Relaxed structures from a DFT study of SiO adsorbed on Co/Si-terminated CoSi(100)

They can include metastable forms and reference structures, such as a clean host or a free molecule. Learned potentials proposed many of the starting structures, and made any amorphous part.

A slab (Co48OSi49), relaxed in rev-vdW-DF2 with the first 48 atoms held:
98
Lattice="12.4992 0 0 -3.1248 9.3744 0 0 0 22.5" pbc="T T F"
Co 0 2.219 6
Co 6.25 2.219 6
Co 3.125 5.344 6
Co 9.374 5.344 6
Co 0 8.469 6
Co 6.25 8.469 6
Si 0.983 0 6.055
Si 7.232 0 6.055
Si 4.107 3.125 6.055
Si 10.357 3.125 6.055
Si 0.983 6.25 6.055
Si 7.232 6.25 6.055
Si 4.687 0.58 6.874
Si 10.937 0.58 6.874
Co 2.468 1.562 6.929
Co 8.718 1.562 6.929
Si 1.562 3.704 6.874
Si 7.812 3.704 6.874
Co -0.657 4.687 6.929
Co 5.593 4.687 6.929
Si -1.562 6.829 6.874
Si 4.687 6.829 6.874
Co 2.468 7.812 6.929
Co 8.718 7.812 6.929
Co 4.687 2.468 8.21
Co 10.937 2.468 8.21
Co 1.562 5.593 8.21
Co 7.812 5.593 8.21
Co -1.562 8.718 8.21
Co 4.687 8.718 8.21
Si 0.58 1.562 8.264
Si 6.829 1.562 8.264
Si 3.704 4.687 8.264
Si 9.954 4.687 8.264
Si 0.58 7.812 8.264
Si 6.829 7.812 8.264
Co 5.344 0 9.139
Co 11.594 0 9.139
Si 3.125 0.983 9.084
Si 9.374 0.983 9.084
Co 2.219 3.125 9.139
Co 8.469 3.125 9.139
Si 0 4.107 9.084
Si 6.25 4.107 9.084
Co -0.906 6.25 9.139
Co 5.344 6.25 9.139
Si 3.125 7.232 9.084
Si 9.374 7.232 9.084
Co 0.02 2.223 10.416
Co 6.266 2.217 10.429
Co 3.128 5.34 10.431
Co 9.38 5.339 10.417
Co 0.014 8.467 10.427
Co 6.255 8.473 10.428
Si 0.987 0.007 10.488
Si 7.229 0.001 10.505
Si 4.111 3.123 10.499
Si 10.364 3.129 10.472
Si 0.973 6.235 10.52
Si 7.226 6.256 10.48
Si 10.949 0.549 11.291
Si 4.703 0.57 11.303
Co 2.499 1.537 11.305
Co 8.721 1.553 11.345
Si 1.573 3.692 11.309
Si 7.821 3.701 11.301
Co 5.609 4.66 11.314
Si -1.554 6.847 11.279
Si 4.689 6.815 11.307
Co 2.479 7.777 11.32
Co 8.731 7.792 11.297
Co -0.63 4.639 11.368
Co 10.993 2.432 12.559
Co 4.759 2.493 12.623
Co 7.831 5.625 12.589
Co 4.726 8.722 12.625
Co -1.52 8.776 12.611
Si 9.943 4.753 12.712
Co 1.584 5.587 12.655
Si 0.617 1.569 12.834
Si 6.884 1.558 12.887
Si 3.73 4.672 12.851
Si 0.613 7.81 12.874
Si 6.87 7.782 12.861
Co -0.936 6.25 13.339
Co 2.24 3.064 13.399
Co 5.335 6.189 13.414
Co 2.228 9.33 13.399
Co 8.454 9.337 13.426
Si 3.239 0.946 13.463
Si 9.46 0.872 13.47
Co 8.551 3.097 13.463
Si 6.357 4.077 13.48
Si 3.205 7.18 13.476
Si 9.462 7.228 13.462
Si 0.118 4.031 13.641
Si 10.353 2.974 14.745
O -0.734 3.788 15.146

A slab (Co48OSi49), relaxed in rev-vdW-DF2 with the first 48 atoms held:
98
Lattice="12.4992 0 0 -3.1248 9.3744 0 0 0 22.5" pbc="T T F"
Co 0 2.219 6
Co 6.25 2.219 6
Co 3.125 5.344 6
Co 9.374 5.344 6
Co 0 8.469 6
Co 6.25 8.469 6
Si 0.983 0 6.055
Si 7.232 0 6.055
Si 4.107 3.125 6.055
Si 10.357 3.125 6.055
Si 0.983 6.25 6.055
Si 7.232 6.25 6.055
Si 4.687 0.58 6.874
Si 10.937 0.58 6.874
Co 2.468 1.562 6.929
Co 8.718 1.562 6.929
Si 1.562 3.704 6.874
Si 7.812 3.704 6.874
Co -0.657 4.687 6.929
Co 5.593 4.687 6.929
Si -1.562 6.829 6.874
Si 4.687 6.829 6.874
Co 2.468 7.812 6.929
Co 8.718 7.812 6.929
Co 4.687 2.468 8.21
Co 10.937 2.468 8.21
Co 1.562 5.593 8.21
Co 7.812 5.593 8.21
Co -1.562 8.718 8.21
Co 4.687 8.718 8.21
Si 0.58 1.562 8.264
Si 6.829 1.562 8.264
Si 3.704 4.687 8.264
Si 9.954 4.687 8.264
Si 0.58 7.812 8.264
Si 6.829 7.812 8.264
Co 5.344 0 9.139
Co 11.594 0 9.139
Si 3.125 0.983 9.084
Si 9.374 0.983 9.084
Co 2.219 3.125 9.139
Co 8.469 3.125 9.139
Si 0 4.107 9.084
Si 6.25 4.107 9.084
Co -0.906 6.25 9.139
Co 5.344 6.25 9.139
Si 3.125 7.232 9.084
Si 9.374 7.232 9.084
Co 0.012 2.231 10.42
Co 6.257 2.212 10.429
Co 3.14 5.34 10.426
Co 9.382 5.336 10.421
Co 0.014 8.465 10.419
Co 6.261 8.462 10.43
Si 0.986 0.015 10.459
Si 4.105 3.12 10.502
Si 10.357 3.129 10.488
Si 0.987 6.247 10.484
Si 7.232 6.247 10.502
Si 4.108 9.371 10.498
Si 4.679 0.567 11.314
Si 10.947 0.575 11.289
Co 2.481 1.536 11.328
Co 8.734 1.532 11.315
Si 1.571 3.706 11.307
Si 7.819 3.685 11.305
Co -0.646 4.679 11.336
Co 5.617 4.66 11.314
Si -1.559 6.798 11.309
Si 4.697 6.821 11.305
Co 2.492 7.784 11.308
Co 8.725 7.8 11.321
Co -1.533 8.706 12.546
Co 4.719 2.48 12.621
Co 10.969 2.47 12.599
Co 1.597 5.624 12.61
Co 7.86 5.599 12.637
Co 4.739 8.742 12.627
Si 6.844 1.537 12.842
Si 0.592 1.613 12.794
Si 9.995 4.633 12.821
Si 3.73 4.67 12.847
Si 0.609 7.794 12.793
Si 6.861 7.817 12.894
Co 2.193 3.091 13.418
Co 8.454 3.061 13.42
Co 5.336 6.199 13.403
Co 2.189 9.314 13.415
Co 8.547 9.323 13.445
Si 9.482 0.942 13.483
Si 0.085 4.093 13.518
Si 6.331 4.054 13.471
Co -0.923 6.209 13.492
Si 9.319 7.123 13.491
Si 3.22 7.193 13.471
Si 3.177 0.935 13.56
Si -2.116 8.92 14.831
O -2.12 7.1 14.901

A slab (Co48OSi49), relaxed in rev-vdW-DF2 with the first 48 atoms held:
98
Lattice="12.4992 0 0 -3.1248 9.3744 0 0 0 22.5" pbc="T T F"
Co 0 2.219 6
Co 6.25 2.219 6
Co 3.125 5.344 6
Co 9.374 5.344 6
Co 0 8.469 6
Co 6.25 8.469 6
Si 0.983 0 6.055
Si 7.232 0 6.055
Si 4.107 3.125 6.055
Si 10.357 3.125 6.055
Si 0.983 6.25 6.055
Si 7.232 6.25 6.055
Si 4.687 0.58 6.874
Si 10.937 0.58 6.874
Co 2.468 1.562 6.929
Co 8.718 1.562 6.929
Si 1.562 3.704 6.874
Si 7.812 3.704 6.874
Co -0.657 4.687 6.929
Co 5.593 4.687 6.929
Si -1.562 6.829 6.874
Si 4.687 6.829 6.874
Co 2.468 7.812 6.929
Co 8.718 7.812 6.929
Co 4.687 2.468 8.21
Co 10.937 2.468 8.21
Co 1.562 5.593 8.21
Co 7.812 5.593 8.21
Co -1.562 8.718 8.21
Co 4.687 8.718 8.21
Si 0.58 1.562 8.264
Si 6.829 1.562 8.264
Si 3.704 4.687 8.264
Si 9.954 4.687 8.264
Si 0.58 7.812 8.264
Si 6.829 7.812 8.264
Co 5.344 0 9.139
Co 11.594 0 9.139
Si 3.125 0.983 9.084
Si 9.374 0.983 9.084
Co 2.219 3.125 9.139
Co 8.469 3.125 9.139
Si 0 4.107 9.084
Si 6.25 4.107 9.084
Co -0.906 6.25 9.139
Co 5.344 6.25 9.139
Si 3.125 7.232 9.084
Si 9.374 7.232 9.084
Co 0.016 2.221 10.425
Co 6.262 2.212 10.426
Co 3.147 5.35 10.411
Co 9.39 5.34 10.432
Co 0.011 8.469 10.427
Co 6.258 8.468 10.425
Si 0.985 0 10.494
Si 4.112 3.122 10.49
Si 10.359 3.121 10.491
Si 0.979 6.256 10.478
Si 7.235 6.254 10.488
Si 4.103 9.372 10.502
Si 4.686 0.572 11.312
Si 10.947 0.565 11.303
Co 2.477 1.55 11.313
Co 8.736 1.536 11.313
Si 1.585 3.697 11.289
Si 7.816 3.691 11.304
Co -0.643 4.662 11.35
Co 5.62 4.662 11.296
Si -1.549 6.818 11.321
Si 4.692 6.825 11.31
Co 2.481 7.785 11.331
Co 8.738 7.788 11.311
Co 4.73 2.49 12.611
Co 10.969 2.469 12.613
Co 1.622 5.592 12.573
Co 7.854 5.625 12.602
Co -1.514 8.749 12.617
Co 4.722 8.736 12.621
Si 6.854 1.547 12.845
Si 3.776 4.676 12.798
Si 9.954 4.691 12.797
Si 0.598 7.82 12.812
Si 6.856 7.803 12.845
Si 0.646 1.528 12.901
Co 8.46 3.074 13.408
Co 2.218 3.155 13.449
Si 0.025 3.901 13.439
Co 5.347 6.2 13.405
Co 2.196 9.325 13.421
Co 8.463 9.323 13.412
Si 9.457 0.936 13.472
Si 3.203 0.992 13.504
Si 6.345 4.081 13.479
Co -0.919 6.248 13.482
Si 3.207 7.165 13.534
Si 9.467 7.21 13.484
O -0.095 4.892 14.856
Si 1.726 4.917 14.906

A slab (Co48OSi49), relaxed in rev-vdW-DF2 with the first 48 atoms held:
98
Lattice="12.4992 0 0 -3.1248 9.3744 0 0 0 22.5" pbc="T T F"
Co 0 2.219 6
Co 6.25 2.219 6
Co 3.125 5.344 6
Co 9.374 5.344 6
Co 0 8.469 6
Co 6.25 8.469 6
Si 0.983 0 6.055
Si 7.232 0 6.055
Si 4.107 3.125 6.055
Si 10.357 3.125 6.055
Si 0.983 6.25 6.055
Si 7.232 6.25 6.055
Si 4.687 0.58 6.874
Si 10.937 0.58 6.874
Co 2.468 1.562 6.929
Co 8.718 1.562 6.929
Si 1.562 3.704 6.874
Si 7.812 3.704 6.874
Co -0.657 4.687 6.929
Co 5.593 4.687 6.929
Si -1.562 6.829 6.874
Si 4.687 6.829 6.874
Co 2.468 7.812 6.929
Co 8.718 7.812 6.929
Co 4.687 2.468 8.21
Co 10.937 2.468 8.21
Co 1.562 5.593 8.21
Co 7.812 5.593 8.21
Co -1.562 8.718 8.21
Co 4.687 8.718 8.21
Si 0.58 1.562 8.264
Si 6.829 1.562 8.264
Si 3.704 4.687 8.264
Si 9.954 4.687 8.264
Si 0.58 7.812 8.264
Si 6.829 7.812 8.264
Co 5.344 0 9.139
Co 11.594 0 9.139
Si 3.125 0.983 9.084
Si 9.374 0.983 9.084
Co 2.219 3.125 9.139
Co 8.469 3.125 9.139
Si 0 4.107 9.084
Si 6.25 4.107 9.084
Co -0.906 6.25 9.139
Co 5.344 6.25 9.139
Si 3.125 7.232 9.084
Si 9.374 7.232 9.084
Co 0.017 2.22 10.427
Co 6.267 2.222 10.416
Co 9.381 5.341 10.431
Co 3.136 5.356 10.43
Co 0.01 8.461 10.424
Co 6.261 8.459 10.426
Si 4.109 3.148 10.451
Si 10.361 3.128 10.496
Si 7.224 6.236 10.523
Si 0.983 6.255 10.504
Si -2.144 9.367 10.494
Si 4.112 9.368 10.487
Si 4.683 0.561 11.296
Si 10.954 0.561 11.3
Co 2.467 1.546 11.294
Co 8.759 1.525 11.294
Si 1.579 3.697 11.313
Si 7.817 3.697 11.304
Co -0.632 4.658 11.318
Si -1.55 6.81 11.306
Si 4.69 6.826 11.311
Co 2.469 7.819 11.34
Co 8.735 7.771 11.323
Co 5.613 4.649 11.35
Co 4.719 2.45 12.53
Co 11.007 2.486 12.608
Co 1.618 5.62 12.623
Co -1.517 8.723 12.616
Co 4.735 8.75 12.612
Si 6.886 1.571 12.746
Co 7.843 5.58 12.662
Si 3.733 4.693 12.807
Si 0.619 1.56 12.861
Si 9.996 4.673 12.87
Si 0.641 7.81 12.892
Si 6.864 7.788 12.871
Si 3.13 0.927 13.442
Co 2.262 3.065 13.444
Co 8.506 3.056 13.363
Co -0.893 6.199 13.406
Co 5.321 6.218 13.396
Co 8.479 9.318 13.396
Co 5.348 0.055 13.522
Si 9.497 0.937 13.459
Si 0.12 4.07 13.483
Si 3.209 7.247 13.509
Si 9.47 7.174 13.476
Si 6.349 4.037 13.667
Si 5.015 1.936 14.766
O 5.813 3.361 15.185
